Relaxed structures: Fm-3m Pd(100) on I-42d CaGeN2(001)

4 cells of Pd(100) on 1 of CaGeN2(001), with [01-1] along [010]; the film is strained by −1.4% and −1.4% in the plane and +2.2% along its normal. The learned potential PET-MAD placed the film on the substrate, for up to three pairs of terminations. DFT then relaxed up to 6 Å on each side of the interface, with the rest of the substrate held and the rest of the film rigid, and the same atoms of each slab alone.

The interface (Ca11Ge11N22Pd24), relaxed in r2SCAN+rVV10:
68
Lattice="5.4352 0 0 0 5.4352 0 0 0 44.8" pbc="T T F"
N 0.778 1.96 7.249
Ca 2.791 2.735 7.635
Ge 0.262 0.447 7.923
N 1.355 4.582 8.635
N 4.088 0.88 8.725
Ca 0.104 2.784 9.571
Ge 2.734 5.411 9.594
N 3.634 4.009 10.413
N 1.813 1.285 10.55
Ca 5.413 0.003 11.374
Ge 2.728 2.687 11.367
N 1.351 3.634 12.216
N 4.066 1.784 12.29
Ca 2.718 0 13.134
Ge 0 2.718 13.134
N 0.928 1.359 14.017
N 4.507 4.076 14.017
Ge 0 0 14.9
Ca 2.718 2.718 14.9
N 4.076 0.928 15.784
N 1.359 4.507 15.784
Ge 2.718 0 16.667
Ca 0 2.718 16.667
N 1.789 1.359 17.55
N 3.646 4.076 17.55
Ca 0 0 18.434
Ge 2.718 2.718 18.434
N 4.076 1.789 19.317
N 1.359 3.646 19.317
Ca 2.718 0 20.201
Ge 0 2.718 20.201
N 0.921 1.37 21.125
N 4.493 4.075 21.06
Ge 5.398 5.429 21.954
Ca 2.696 2.757 22.064
N 4.022 0.91 22.805
N 1.242 4.54 22.975
Ge 2.699 0.005 23.738
Ca 5.405 2.626 23.709
N 3.599 3.984 24.43
N 1.831 1.412 24.616
Ca 0.056 5.35 25.301
Ge 2.826 2.686 25.563
N 4.492 2.002 26.128
Pd 1.769 0.84 27.635
Pd 4.597 3.492 27.582
Pd 1.824 3.57 27.561
Pd 4.445 0.773 27.715
Pd 0.433 4.869 29.621
Pd 3.149 4.873 29.64
Pd 0.446 2.169 29.664
Pd 3.138 2.182 29.674
Pd 1.783 0.8 31.641
Pd 4.503 0.806 31.639
Pd 1.787 3.527 31.648
Pd 4.509 3.53 31.628
Pd 0.426 2.167 33.616
Pd 3.144 2.167 33.616
Pd 0.426 4.884 33.616
Pd 3.144 4.884 33.616
Pd 1.781 0.802 35.593
Pd 4.498 0.802 35.593
Pd 1.781 3.52 35.593
Pd 4.498 3.52 35.593
Pd 0.422 2.162 37.56
Pd 3.139 2.162 37.56
Pd 0.422 4.88 37.56
Pd 3.139 4.88 37.56

The strained slab of Fm-3m Pd(100) alone (Pd24), relaxed in r2SCAN+rVV10:
24
Lattice="5.4352 0 0 0 5.4352 0 0 0 23.04" pbc="T T F"
Pd 1.755 0.818 6.592
Pd 4.472 0.827 6.591
Pd 1.763 3.537 6.592
Pd 4.48 3.545 6.591
Pd 0.398 2.18 8.555
Pd 3.116 2.18 8.554
Pd 0.396 4.898 8.556
Pd 3.114 4.898 8.558
Pd 1.755 0.821 10.533
Pd 4.473 0.822 10.533
Pd 1.754 3.538 10.532
Pd 4.473 3.539 10.533
Pd 0.395 2.18 12.505
Pd 3.112 2.18 12.505
Pd 0.395 4.897 12.505
Pd 3.112 4.897 12.505
Pd 1.749 0.815 14.482
Pd 4.467 0.815 14.482
Pd 1.749 3.533 14.482
Pd 4.467 3.533 14.482
Pd 0.39 2.175 16.449
Pd 3.108 2.175 16.449
Pd 0.39 4.893 16.449
Pd 3.108 4.893 16.449
